Relaxed structures from a DFT study of interstitial O in amorphous In-Zn oxide (In:Zn = 1:3)

They can include metastable forms and reference structures, such as a clean host or a free molecule. Learned potentials proposed many of the starting structures, and made any amorphous part.

A periodic cell (In18O82Zn54), relaxed in r2SCAN:
154
Lattice="12.4634 0 0 0 12.4634 0 0 0 12.4634" pbc="T T T"
O 10.485 3.429 0.036
O 10.565 6.921 0.209
Zn 7.596 7.756 0.338
O 3.307 3.695 0.363
Zn 4.333 2.084 0.807
Zn 7.208 4.746 0.845
Zn 11.13 5.011 0.902
Zn 4.026 5.422 0.921
In 10.594 9.035 0.942
O 6.196 11.79 0.984
O 0.671 1.954 1.119
Zn 9.047 2.761 1.234
Zn 9.957 12.07 1.192
Zn 1.6 3.866 1.316
Zn 2.783 8.222 1.313
O 4.767 8.833 1.311
O 8.916 10.318 1.3
Zn 0.73 10.482 1.29
O 0.178 8.444 1.392
In 4.287 11.047 1.43
O 3.28 0.552 1.602
O 5.824 2.557 1.83
O 2.55 6.396 1.751
Zn 6.737 0.891 1.928
O 5.734 5.593 1.925
O 8.773 1.003 1.96
O 2.431 10.036 1.973
O 11.513 11.092 1.987
O 8.719 4.49 2.058
O 7.813 7.589 2.206
O 11.444 5.7 2.721
In 5.734 7.607 2.798
In 9.342 6.234 2.924
O 10.22 8.289 2.932
Zn 0.327 1.7 3.03
Zn 5.512 3.986 3.037
O 1.353 3.4 3.256
In 12.224 7.739 3.433
In 8.552 9.504 3.393
Zn 3.064 0.54 3.628
Zn 2.962 6.396 3.661
O 6.489 9.527 3.651
O 4.091 11.326 3.663
O 11.05 1.126 3.898
O 6.746 0.615 3.97
O 3.898 4.739 4.015
Zn 0.241 4.793 3.983
O 3.863 8.166 4.037
In 11.627 11.466 4.05
In 8.859 0.765 4.069
In 2.633 9.871 4.146
O 1.17 0.287 4.194
O 0.478 9.649 4.248
Zn 5.932 11.354 4.235
O 1.214 6.503 4.438
O 9.364 11.218 4.455
Zn 2.755 3.335 4.728
O 6.283 3.691 4.816
O 8.835 5.626 4.912
O 6.098 6.923 4.871
O 3.741 1.62 5.176
Zn 5.776 1.832 5.159
O 11.37 7.247 5.342
Zn 5.443 8.846 5.28
O 11.622 4.002 5.427
Zn 5.18 5.266 5.364
Zn 10.875 2.219 5.547
Zn 8.053 3.927 5.484
O 8.936 2.172 5.633
O 8.743 8.773 5.634
Zn 10.573 5.519 5.782
Zn 7.8 7.069 5.763
O 6.224 10.781 6.043
Zn 0.775 0.568 6.089
O 11.88 11.534 6.169
O 1.93 3.945 6.332
Zn 0.724 6.996 6.261
Zn 0.464 9.919 6.271
O 2.424 10.042 6.323
In 8.214 10.59 6.646
In 10.358 8.188 6.987
O 5.917 1.698 7.123
O 11.934 1.704 7.145
Zn 0.213 3.527 7.052
O 4.854 8.627 7.101
O 4.726 5.225 7.272
In 3.845 1.173 7.407
O 12.387 8.529 7.424
O 7.79 3.871 7.527
O 10.372 6.169 7.604
Zn 5.572 6.914 7.593
Zn 3.023 8.51 7.556
O 8.724 12.436 7.648
O 1.815 0.492 7.742
Zn 8.312 1.9 7.663
O 2.036 6.851 7.708
O 7.516 6.899 7.699
Zn 10.701 11.953 7.669
Zn 5.346 10.456 7.765
O 9.963 10.031 7.927
In 2.66 4.809 8.047
In 5.764 3.56 8.11
Zn 2.361 11.129 8.075
Zn 8.659 5.444 8.337
O 4.181 11.787 8.522
O 3.716 2.904 8.569
O 7.115 10.126 8.557
O 0.415 4.311 8.799
Zn 0.332 1.268 8.979
Zn 11.467 5.595 9.147
Zn 0.816 8.082 9.069
O 2.043 9.592 9.169
Zn 7.349 8.334 9.257
Zn 7.495 11.929 9.268
O 11.421 12.331 9.452
O 5.645 7.249 9.557
O 8.752 2.049 9.692
O 9.131 7.936 9.834
O 4.366 8.011 9.759
O 9.73 5.045 9.936
In 9.797 9.831 10.022
O 6.274 0.558 10.175
O 5.779 3.842 10.21
O 2.763 4.912 10.178
O 12.389 6.93 10.214
Zn 9.748 0.619 10.436
Zn 4.595 12.239 10.518
Zn 3.835 3.238 10.62
Zn 0.985 4.082 10.685
O 0.76 2.039 10.753
Zn 6.888 2.18 10.83
Zn 3.098 6.663 10.789
O 8.682 11.408 10.803
Zn 9.225 3.532 10.933
Zn 6.022 5.628 10.884
Zn 2.277 10.003 11.047
Zn 9.459 6.553 11.125
Zn 11.916 11.558 11.215
O 3.767 1.388 11.38
O 11.241 9.746 11.507
O 7.019 9.101 11.598
O 4.06 10.669 11.63
In 4.987 8.719 11.699
O 2.209 8.129 11.778
O 7.636 6.085 11.863
O 4.687 6.555 11.94
O 1.219 11.403 11.993
O 10.764 0.441 12.108
Zn 11.781 2.093 12.185
O 7.739 3.145 12.215
In 0.338 7.077 12.228
In 1.965 0.897 12.319
O 0.513 4.941 12.44
Zn 7.512 10.866 12.38

A periodic cell (In18O82Zn54), relaxed in HSE06:
154
Lattice="12.4634 0 0 0 12.4634 0 0 0 12.4634" pbc="T T T"
O 10.494 3.42 0.019
O 10.555 6.938 0.2
O 3.313 3.7 0.373
Zn 7.593 7.741 0.35
Zn 4.311 2.079 0.825
Zn 7.242 4.761 0.853
Zn 11.095 5.019 0.902
Zn 4.046 5.423 0.935
In 10.597 9.037 0.944
O 6.188 11.776 1.016
O 0.688 1.956 1.112
Zn 9.051 2.758 1.217
Zn 9.971 12.075 1.207
Zn 1.6 3.883 1.308
Zn 2.79 8.209 1.297
O 4.772 8.821 1.322
O 8.934 10.316 1.303
Zn 0.738 10.473 1.286
O 0.166 8.437 1.383
In 4.282 11.04 1.431
O 3.269 0.531 1.597
O 2.567 6.389 1.757
O 5.804 2.529 1.854
O 5.756 5.596 1.939
Zn 6.742 0.88 1.956
O 8.779 1.01 1.979
O 8.792 4.523 2.014
O 2.439 10.022 1.97
O 11.531 11.102 1.993
O 7.818 7.583 2.22
O 11.434 5.723 2.722
In 5.749 7.612 2.811
In 9.345 6.25 2.938
O 10.217 8.299 2.929
Zn 0.336 1.708 3.026
Zn 5.511 3.982 3.036
O 1.342 3.415 3.255
In 12.217 7.748 3.425
In 8.565 9.519 3.387
Zn 3.062 0.518 3.638
O 6.516 9.52 3.65
Zn 2.96 6.396 3.662
O 4.092 11.309 3.663
O 11.055 1.134 3.9
O 6.764 0.6 3.997
O 3.902 4.741 4.02
Zn 0.227 4.808 3.977
O 3.872 8.167 4.039
In 11.635 11.48 4.043
In 8.871 0.756 4.078
In 2.639 9.855 4.132
O 1.165 0.292 4.192
O 0.491 9.653 4.225
Zn 5.939 11.338 4.233
O 1.207 6.523 4.424
O 9.393 11.221 4.413
Zn 2.748 3.347 4.732
O 6.286 3.686 4.814
O 8.827 5.624 4.906
O 6.1 6.931 4.88
O 3.735 1.62 5.179
Zn 5.773 1.83 5.163
O 11.367 7.259 5.329
Zn 5.44 8.841 5.288
O 11.616 4.026 5.434
Zn 5.189 5.263 5.36
Zn 10.881 2.238 5.538
Zn 8.049 3.916 5.492
O 8.943 2.163 5.632
O 8.753 8.787 5.654
Zn 10.563 5.541 5.778
Zn 7.806 7.078 5.764
O 6.229 10.748 6.039
Zn 0.765 0.567 6.091
Zn 0.73 6.999 6.247
Zn 0.473 9.928 6.238
O 11.871 11.531 6.159
O 1.933 3.965 6.34
O 2.427 10.047 6.304
In 8.193 10.564 6.687
In 10.378 8.205 6.966
O 5.896 1.706 7.13
O 11.947 1.724 7.134
Zn 0.215 3.544 7.051
O 4.836 8.622 7.112
O 4.725 5.216 7.27
In 3.836 1.187 7.404
O 12.396 8.539 7.393
O 7.78 3.864 7.53
Zn 3.003 8.519 7.548
O 10.36 6.202 7.597
Zn 5.556 6.91 7.596
O 8.717 12.411 7.645
O 1.822 0.495 7.733
Zn 8.323 1.89 7.666
O 2.033 6.851 7.705
O 7.497 6.892 7.692
Zn 10.697 11.915 7.676
Zn 5.336 10.453 7.758
In 2.659 4.815 8.048
O 9.956 10.007 7.955
In 5.756 3.561 8.102
Zn 2.378 11.134 8.059
Zn 8.657 5.444 8.323
O 4.186 11.805 8.511
O 3.712 2.911 8.558
O 7.099 10.121 8.564
O 0.403 4.331 8.799
Zn 0.331 1.265 8.971
Zn 0.805 8.095 9.05
Zn 11.454 5.614 9.141
Zn 7.341 8.317 9.227
O 2.037 9.604 9.161
Zn 7.491 11.918 9.286
O 11.426 12.328 9.445
O 5.63 7.247 9.561
O 8.755 2.034 9.693
O 4.399 8.001 9.788
O 9.72 5.043 9.926
O 9.098 7.943 9.863
In 9.783 9.813 10.044
O 6.283 0.539 10.215
O 5.779 3.839 10.193
O 2.76 4.912 10.168
O 12.363 6.963 10.205
Zn 9.753 0.597 10.433
Zn 4.589 12.243 10.521
Zn 3.834 3.232 10.608
O 0.763 2.041 10.749
Zn 0.98 4.087 10.68
Zn 6.893 2.186 10.818
Zn 3.109 6.656 10.805
O 8.686 11.393 10.806
Zn 9.232 3.523 10.926
Zn 6.02 5.628 10.88
Zn 2.284 9.992 11.045
Zn 9.449 6.542 11.12
Zn 11.914 11.556 11.216
O 3.748 1.385 11.381
O 11.225 9.751 11.513
O 7.008 9.101 11.638
O 4.062 10.652 11.636
In 4.996 8.717 11.719
O 2.189 8.114 11.774
O 7.63 6.084 11.863
O 4.695 6.554 11.948
O 1.222 11.405 11.986
O 10.766 0.439 12.109
Zn 11.792 2.085 12.188
O 7.738 3.148 12.215
In 0.312 7.084 12.211
In 1.962 0.891 12.318
O 0.496 4.962 12.436
Zn 7.509 10.857 12.405

A periodic cell (In18O82Zn54, charge -1, net moment 1 μB), relaxed in HSE06:
154
Lattice="12.4634 0 0 0 12.4634 0 0 0 12.4634" pbc="T T T"
O 10.504 3.398 0.048
Zn 7.52 10.9 0.007
O 10.493 6.969 0.161
O 3.316 3.703 0.305
Zn 7.635 7.748 0.382
Zn 4.316 2.062 0.802
Zn 7.194 4.756 0.797
Zn 11.089 5.048 0.836
Zn 3.989 5.478 0.806
In 10.569 9.09 0.951
O 6.151 11.811 1.004
O 0.717 1.988 1.093
Zn 9.039 2.759 1.234
Zn 1.597 3.888 1.249
Zn 2.856 8.18 1.231
O 4.837 8.781 1.184
Zn 10.06 12.098 1.179
Zn 0.769 10.457 1.282
O 0.094 8.45 1.39
O 8.94 10.373 1.381
In 4.286 10.961 1.383
O 3.295 0.487 1.577
O 5.686 5.612 1.848
O 2.578 6.381 1.82
O 5.762 2.549 1.883
Zn 6.718 0.901 1.97
O 8.779 0.994 1.964
O 8.698 4.502 2.03
O 2.467 9.96 2.007
O 11.546 11.061 2.047
O 7.803 7.575 2.243
O 11.384 5.727 2.686
In 5.722 7.621 2.772
In 9.292 6.226 2.92
Zn 0.37 1.676 2.986
Zn 5.475 4.05 3.034
O 10.185 8.284 2.958
O 1.355 3.413 3.221
In 12.19 7.77 3.37
In 8.559 9.522 3.414
Zn 3.087 0.479 3.583
Zn 2.964 6.395 3.713
O 6.515 9.509 3.657
O 4.097 11.258 3.67
O 11.067 1.11 3.856
Zn 0.172 4.761 3.864
O 6.768 0.585 3.988
In 8.873 0.733 4.061
O 3.892 4.76 4.116
O 3.885 8.146 4.061
In 11.674 11.464 4.064
O 1.171 0.266 4.167
In 2.652 9.828 4.174
O 0.517 9.593 4.276
Zn 5.925 11.33 4.267
O 1.126 6.479 4.369
O 9.359 11.202 4.511
Zn 2.751 3.302 4.704
O 6.278 3.713 4.799
O 6.139 6.898 4.805
O 8.849 5.616 4.907
O 3.753 1.574 5.082
Zn 5.753 1.845 5.118
Zn 5.508 8.775 5.318
O 11.664 4.055 5.415
Zn 5.207 5.298 5.446
O 11.39 7.31 5.363
Zn 10.903 2.258 5.457
Zn 8.039 3.901 5.468
O 8.974 2.181 5.57
Zn 10.568 5.548 5.755
Zn 7.783 7.051 5.795
O 8.803 8.729 5.781
O 6.273 10.726 6.049
Zn 0.784 0.579 6.07
Zn 0.645 6.989 6.177
O 11.913 11.495 6.155
Zn 0.445 9.867 6.3
O 2.013 3.492 6.445
O 2.395 9.958 6.419
In 8.264 10.606 6.659
Zn 0.2 3.487 7.048
O 5.805 1.697 7.071
O 11.874 1.679 7.077
O 2.208 6.562 7.052
O 4.913 8.571 7.131
In 10.319 8.173 7.23
In 3.775 1.196 7.371
O 4.788 5.205 7.359
Zn 3.03 8.292 7.412
O 12.457 8.367 7.426
O 7.809 3.794 7.523
O 8.751 -0.001 7.622
O 10.368 6.13 7.578
O 1.808 0.512 7.71
Zn 8.468 1.923 7.692
O 7.47 6.783 7.691
Zn 10.75 12.015 7.659
Zn 5.354 10.419 7.759
Zn 5.498 6.911 7.937
In 2.68 4.705 7.978
O 10.048 10.094 7.987
In 5.776 3.492 8.14
Zn 2.285 11.09 8.177
Zn 8.66 5.374 8.328
O 4.126 11.732 8.488
O 3.75 2.864 8.632
O 7.18 10.169 8.551
O 0.385 4.338 8.751
Zn 0.379 1.274 8.965
Zn 11.495 5.661 9.146
Zn 7.426 8.306 9.117
Zn 0.809 8.464 9.231
O 2.818 8.331 9.344
Zn 7.501 11.999 9.252
O 11.399 12.46 9.424
O 1.065 10.416 9.515
O 9.265 7.974 9.627
O 8.8 2.05 9.73
O 5.808 7.503 9.776
O 9.741 5.064 9.939
O 6.23 0.644 10.068
O 2.729 4.947 10.088
O 12.374 7.052 10.144
In 9.681 9.908 10.077
O 5.803 3.909 10.209
Zn 9.824 0.625 10.507
Zn 2.948 6.821 10.548
Zn 4.586 12.246 10.454
Zn 3.839 3.286 10.638
Zn 1.004 4.104 10.641
O 0.794 2.079 10.736
Zn 6.899 2.213 10.805
Zn 5.997 5.772 10.774
O 8.626 11.498 10.835
Zn 12.192 11.369 10.887
Zn 9.252 3.546 10.951
Zn 9.407 6.626 11.035
Zn 2.335 9.922 10.958
O 3.766 1.366 11.386
In 5.142 8.645 11.483
O 11.148 9.781 11.513
O 4.152 10.54 11.49
O 7.168 9.149 11.696
O 4.495 6.603 11.768
O 7.618 6.115 11.85
O 2.072 8.158 11.886
O 10.899 0.363 12.095
O 1.282 11.403 12.1
Zn 11.805 2.05 12.164
O 7.739 3.138 12.22
In 0.25 7.135 12.166
In 1.967 0.875 12.308
O 0.479 5.001 12.403

A periodic cell (In18O82Zn54, charge -1, net moment 1 μB), relaxed in HSE06:
154
Lattice="12.4634 0 0 0 12.4634 0 0 0 12.4634" pbc="T T T"
O 10.485 3.414 0.06
O 10.507 6.961 0.167
O 3.323 3.68 0.287
Zn 7.613 7.759 0.399
Zn 4.334 2.043 0.797
Zn 7.186 4.759 0.803
Zn 4.016 5.457 0.769
Zn 11.09 5.047 0.854
In 10.55 9.066 0.959
O 6.171 11.824 1.002
O 0.714 2.002 1.1
Zn 2.879 8.151 1.216
O 4.84 8.777 1.176
Zn 10.014 12.106 1.234
Zn 9.029 2.776 1.256
Zn 1.618 3.933 1.266
Zn 0.754 10.437 1.338
O 0.088 8.452 1.402
O 8.936 10.374 1.385
In 4.316 10.963 1.381
O 3.293 0.481 1.566
O 2.575 6.338 1.729
O 5.674 5.609 1.845
O 5.764 2.549 1.883
Zn 6.726 0.906 1.986
O 8.776 1.015 1.996
O 2.481 9.95 1.955
O 11.543 11.102 2.039
O 8.658 4.498 2.06
O 7.796 7.561 2.256
O 11.352 5.698 2.688
In 5.716 7.612 2.775
O 10.176 8.289 2.938
Zn 0.364 1.704 2.999
Zn 5.473 4.048 3.037
In 9.286 6.215 2.952
O 1.359 3.426 3.226
In 12.171 7.762 3.41
In 8.554 9.51 3.445
Zn 3.073 0.473 3.57
Zn 2.939 6.37 3.639
O 6.5 9.519 3.633
O 4.095 11.256 3.641
O 11.065 1.133 3.877
Zn 0.189 4.8 3.872
O 6.771 0.591 4.003
O 3.885 8.126 4.021
In 8.873 0.749 4.093
O 3.885 4.754 4.111
In 2.658 9.805 4.119
In 11.668 11.484 4.066
O 1.164 0.286 4.171
O 0.517 9.635 4.233
O 1.141 6.498 4.292
Zn 5.919 11.336 4.254
O 9.373 11.218 4.507
Zn 2.742 3.303 4.706
O 6.274 3.712 4.799
O 6.133 6.899 4.812
O 8.839 5.593 4.932
O 3.751 1.569 5.052
Zn 5.743 1.85 5.118
O 11.332 7.271 5.329
Zn 5.528 8.784 5.305
O 11.716 4.043 5.447
Zn 5.195 5.296 5.442
Zn 10.918 2.266 5.487
Zn 8.024 3.897 5.494
O 8.987 2.186 5.609
O 8.748 8.755 5.7
Zn 10.576 5.518 5.773
Zn 7.785 7.039 5.796
O 6.273 10.723 6.032
Zn 0.774 0.575 6.078
Zn 0.643 6.91 6.171
O 11.919 11.494 6.159
Zn 0.473 9.864 6.255
O 2.434 9.943 6.343
O 2.083 3.353 6.507
In 8.255 10.605 6.66
In 10.384 8.19 7.037
O 5.758 1.724 7.069
O 11.871 1.659 7.128
Zn 0.242 3.459 7.07
O 2.207 6.501 7.116
O 4.893 8.574 7.112
Zn 3.01 8.234 7.245
In 3.712 1.282 7.336
O 4.807 5.195 7.361
O 12.461 8.433 7.407
O 7.819 3.801 7.546
O 10.357 6.168 7.586
O 8.769 12.458 7.642
O 1.803 0.462 7.719
Zn 8.513 1.934 7.705
O 7.465 6.808 7.693
Zn 5.359 10.424 7.741
Zn 10.757 11.97 7.671
Zn 5.5 6.918 7.916
O 10.018 10.048 7.941
In 2.701 4.686 8
Zn 2.411 11.06 8.062
In 5.791 3.495 8.159
Zn 8.662 5.409 8.331
O 7.167 10.167 8.542
O 4.177 11.774 8.464
O 3.757 2.877 8.689
O 0.375 4.333 8.758
Zn 0.369 1.221 8.984
Zn 11.476 5.665 9.133
Zn 7.426 8.312 9.133
O 2.815 8.334 9.237
Zn 0.767 8.37 9.169
Zn 7.504 11.977 9.259
O 1.367 10.21 9.442
O 11.431 12.344 9.472
O 8.825 2.061 9.725
O 9.216 7.966 9.725
O 5.772 7.532 9.756
O 9.735 5.069 9.945
In 9.732 9.881 10.039
O 6.267 0.631 10.107
O 2.715 4.971 10.11
O 5.81 3.922 10.227
O 12.423 6.996 10.167
Zn 4.587 12.267 10.42
Zn 9.799 0.617 10.48
Zn 0.986 4.111 10.636
Zn 2.891 6.827 10.593
O 0.769 2.061 10.741
Zn 3.843 3.307 10.673
Zn 6.894 2.22 10.821
Zn 5.989 5.798 10.758
O 8.665 11.465 10.818
Zn 9.247 3.553 10.956
Zn 9.386 6.604 11.075
Zn 2.3 10.016 11.133
Zn 11.988 11.514 11.191
O 3.769 1.355 11.382
In 5.139 8.662 11.482
O 11.161 9.771 11.527
O 4.154 10.563 11.505
O 4.481 6.625 11.746
O 7.148 9.158 11.711
O 7.587 6.123 11.867
O 2.068 8.181 11.856
O 10.829 0.423 12.133
O 1.227 11.434 12.112
Zn 11.804 2.097 12.185
O 7.743 3.14 12.225
In 0.251 7.128 12.2
In 1.973 0.907 12.317
O 0.476 4.99 12.407
Zn 7.535 10.903 12.462

A periodic cell (In18O82Zn54, charge -1, net moment 1 μB), relaxed in r2SCAN:
154
Lattice="12.4634 0 0 0 12.4634 0 0 0 12.4634" pbc="T T T"
O 10.492 3.411 0.051
O 10.496 6.955 0.188
O 3.312 3.668 0.326
Zn 7.676 7.748 0.393
Zn 4.352 2.056 0.812
Zn 7.171 4.74 0.804
Zn 11.108 5.043 0.844
Zn 4.002 5.436 0.801
In 10.573 9.085 0.948
O 6.166 11.843 0.964
O 0.682 2.016 1.104
Zn 2.854 8.178 1.211
O 4.828 8.787 1.189
Zn 10.035 12.096 1.171
Zn 9.042 2.772 1.254
Zn 1.599 3.914 1.275
Zn 0.751 10.477 1.34
O 0.133 8.458 1.389
O 8.93 10.384 1.38
In 4.311 10.981 1.393
O 3.3 0.511 1.586
O 2.571 6.372 1.741
Zn 6.735 0.918 1.946
O 8.784 0.998 1.949
O 5.8 2.579 1.871
O 5.679 5.606 1.851
O 2.474 9.966 1.965
O 11.527 11.077 2.039
O 8.651 4.484 2.064
O 7.802 7.573 2.259
O 11.391 5.695 2.681
In 5.711 7.611 2.776
In 9.308 6.215 2.932
O 10.199 8.292 2.931
Zn 0.357 1.701 3.001
Zn 5.482 4.053 3.05
O 1.373 3.414 3.232
In 12.194 7.757 3.409
In 8.553 9.5 3.439
Zn 3.079 0.512 3.581
O 6.485 9.528 3.642
Zn 2.949 6.396 3.654
O 4.095 11.286 3.651
O 11.064 1.129 3.865
Zn 0.208 4.786 3.885
O 6.76 0.6 3.966
In 8.872 0.752 4.06
O 3.89 4.77 4.103
O 3.873 8.148 4.063
In 2.647 9.843 4.145
In 11.656 11.472 4.071
O 1.173 0.285 4.17
O 1.158 6.483 4.341
O 0.51 9.632 4.264
Zn 5.919 11.35 4.258
O 9.359 11.215 4.526
Zn 2.756 3.313 4.708
O 6.267 3.716 4.818
O 6.117 6.899 4.817
O 8.829 5.608 4.921
O 3.759 1.582 5.086
Zn 5.761 1.845 5.115
O 11.326 7.286 5.34
Zn 5.528 8.797 5.315
O 11.679 4.041 5.419
Zn 10.906 2.256 5.482
Zn 8.036 3.909 5.479
Zn 5.185 5.303 5.458
O 8.972 2.188 5.592
O 8.732 8.746 5.7
Zn 10.567 5.527 5.762
Zn 7.769 7.038 5.801
O 6.242 10.749 6.047
Zn 0.79 0.598 6.068
Zn 0.619 6.938 6.198
O 11.923 11.516 6.167
Zn 0.449 9.875 6.294
O 2.416 9.983 6.394
O 2.016 3.491 6.452
In 8.251 10.62 6.641
O 5.838 1.669 7.064
O 11.88 1.685 7.111
Zn 0.197 3.506 7.063
O 2.237 6.525 7.083
In 10.362 8.188 7.082
O 4.905 8.577 7.128
Zn 3.017 8.285 7.216
In 3.791 1.172 7.361
O 4.791 5.189 7.373
O 12.458 8.433 7.442
O 7.827 3.805 7.533
O 8.755 0.009 7.633
O 10.356 6.144 7.586
O 1.806 0.493 7.713
Zn 8.475 1.93 7.689
O 7.446 6.792 7.696
Zn 10.741 11.998 7.651
Zn 5.353 10.423 7.767
Zn 5.471 6.907 7.941
O 10.013 10.077 7.941
In 2.699 4.662 8.025
In 5.802 3.47 8.15
Zn 2.289 11.08 8.172
Zn 8.656 5.404 8.34
O 4.129 11.718 8.503
O 3.773 2.827 8.649
O 7.167 10.169 8.552
O 0.399 4.363 8.76
Zn 0.37 1.26 8.959
Zn 11.484 5.68 9.141
O 2.657 7.923 9.093
Zn 7.421 8.307 9.124
Zn 0.717 8.475 9.25
Zn 7.503 12 9.245
O 11.409 12.41 9.425
O 1.192 10.35 9.562
O 8.805 2.053 9.725
O 9.23 7.953 9.676
O 5.776 7.526 9.772
O 9.741 5.063 9.944
O 6.228 0.659 10.042
In 9.696 9.891 10.049
O 2.734 4.87 10.144
O 5.81 3.906 10.227
O 12.342 7.046 10.18
Zn 9.82 0.633 10.491
Zn 4.598 12.242 10.454
Zn 2.964 6.732 10.584
O 0.772 2.063 10.732
Zn 3.861 3.255 10.661
Zn 0.973 4.085 10.655
Zn 6.897 2.198 10.828
Zn 6.018 5.769 10.764
O 8.637 11.497 10.824
Zn 9.24 3.552 10.949
Zn 12.14 11.418 10.966
Zn 9.42 6.616 11.064
Zn 2.295 10.054 11.129
O 3.79 1.352 11.393
In 5.162 8.634 11.518
O 11.175 9.771 11.501
O 4.162 10.55 11.491
O 7.188 9.149 11.709
O 4.512 6.573 11.771
O 2.141 8.182 11.792
O 7.614 6.108 11.865
O 10.894 0.355 12.085
O 1.243 11.448 12.149
Zn 11.781 2.059 12.165
O 7.743 3.131 12.223
In 0.284 7.133 12.19
In 1.969 0.93 12.327
O 0.492 4.988 12.403
Zn 7.541 10.911 12.457

A periodic cell (In18O82Zn54, charge -1, net moment 1 μB), relaxed in HSE06:
154
Lattice="12.4634 0 0 0 12.4634 0 0 0 12.4634" pbc="T T T"
O 10.502 3.412 0.046
Zn 7.537 10.896 0.004
O 10.495 6.966 0.187
O 3.316 3.671 0.335
Zn 7.656 7.74 0.407
Zn 4.335 2.057 0.829
Zn 7.194 4.746 0.811
Zn 11.102 5.052 0.848
Zn 4.019 5.437 0.814
In 10.574 9.08 0.953
O 6.164 11.827 0.991
O 0.7 2.018 1.103
Zn 9.045 2.775 1.245
Zn 2.858 8.164 1.192
O 4.829 8.774 1.201
Zn 10.037 12.098 1.19
Zn 1.603 3.934 1.273
Zn 0.752 10.47 1.345
O 0.123 8.452 1.382
O 8.944 10.374 1.378
In 4.311 10.973 1.391
O 3.298 0.497 1.584
O 2.58 6.363 1.742
O 5.79 2.563 1.885
O 5.692 5.611 1.864
Zn 6.739 0.91 1.964
O 8.79 1.006 1.97
O 2.482 9.957 1.95
O 11.536 11.089 2.05
O 8.683 4.498 2.054
O 7.808 7.565 2.27
O 11.378 5.708 2.688
In 5.724 7.613 2.785
In 9.307 6.22 2.945
O 10.197 8.298 2.93
Zn 0.362 1.714 3.003
Zn 5.487 4.05 3.052
O 1.359 3.432 3.236
In 12.188 7.761 3.403
In 8.566 9.51 3.435
Zn 3.081 0.492 3.592
Zn 2.943 6.389 3.65
O 6.509 9.526 3.632
O 4.096 11.269 3.644
O 11.066 1.136 3.872
Zn 0.196 4.803 3.897
O 6.773 0.594 3.983
In 8.878 0.747 4.069
O 3.892 4.768 4.106
O 3.879 8.147 4.062
In 2.653 9.826 4.117
In 11.661 11.491 4.067
O 1.171 0.294 4.168
O 0.522 9.638 4.236
Zn 5.928 11.341 4.243
O 1.152 6.506 4.333
O 9.373 11.218 4.503
Zn 2.751 3.318 4.715
O 6.269 3.715 4.822
O 6.123 6.909 4.82
O 8.823 5.608 4.921
O 3.759 1.579 5.094
Zn 5.763 1.844 5.123
O 11.324 7.289 5.323
Zn 5.538 8.801 5.309
O 11.669 4.058 5.434
Zn 10.905 2.268 5.486
Zn 8.034 3.901 5.485
Zn 5.191 5.306 5.45
O 8.974 2.179 5.591
O 8.738 8.759 5.704
Zn 10.556 5.543 5.769
Zn 7.774 7.043 5.81
O 6.257 10.738 6.032
Zn 0.785 0.598 6.073
Zn 0.626 6.945 6.192
O 11.917 11.516 6.156
Zn 0.467 9.888 6.258
O 2.426 9.995 6.36
O 2.014 3.505 6.46
In 8.242 10.607 6.66
In 10.382 8.207 7.036
O 5.836 1.683 7.075
O 11.889 1.692 7.109
Zn 0.198 3.512 7.07
O 2.229 6.525 7.12
O 4.903 8.583 7.121
Zn 3.022 8.293 7.15
In 3.796 1.183 7.359
O 4.791 5.194 7.369
O -0.001 8.451 7.406
O 7.824 3.806 7.537
O 10.343 6.188 7.584
O 8.758 12.453 7.631
O 1.821 0.498 7.705
Zn 8.471 1.92 7.691
O 7.434 6.802 7.703
Zn 5.353 10.429 7.746
Zn 10.741 11.968 7.658
Zn 5.463 6.918 7.943
In 2.705 4.663 8.02
O 10.009 10.052 7.952
In 5.8 3.488 8.135
Zn 2.314 11.09 8.156
Zn 8.652 5.418 8.334
O 7.156 10.168 8.542
O 4.146 11.738 8.49
O 3.781 2.833 8.63
O 0.371 4.374 8.767
Zn 0.371 1.244 8.958
O 2.642 7.829 9.035
Zn 11.467 5.698 9.138
Zn 7.402 8.312 9.138
Zn 0.716 8.474 9.217
Zn 7.508 11.977 9.261
O 11.416 12.391 9.43
O 1.249 10.321 9.537
O 8.81 2.044 9.725
O 9.187 7.964 9.734
O 5.748 7.535 9.78
O 9.729 5.066 9.94
O 6.251 0.626 10.093
O 2.727 4.847 10.13
In 9.723 9.87 10.055
O 5.813 3.906 10.207
O 12.313 7.079 10.172
Zn 9.814 0.607 10.481
Zn 4.597 12.242 10.456
Zn 3.864 3.243 10.646
Zn 0.962 4.078 10.646
Zn 2.946 6.7 10.606
O 0.771 2.053 10.735
Zn 6.908 2.209 10.809
Zn 6.01 5.775 10.764
O 8.655 11.461 10.819
Zn 9.252 3.545 10.945
Zn 12.107 11.448 11.022
Zn 9.404 6.602 11.076
Zn 2.281 10.057 11.141
O 3.776 1.35 11.393
In 5.15 8.629 11.533
O 11.176 9.777 11.517
O 4.156 10.535 11.499
O 7.152 9.142 11.737
O 4.505 6.576 11.774
O 2.126 8.166 11.775
O 7.599 6.109 11.871
O 10.877 0.37 12.094
Zn 11.792 2.059 12.178
O 7.748 3.133 12.22
In 0.259 7.147 12.17
O 1.239 11.46 12.151
In 1.973 0.93 12.333
O 0.484 5.012 12.396
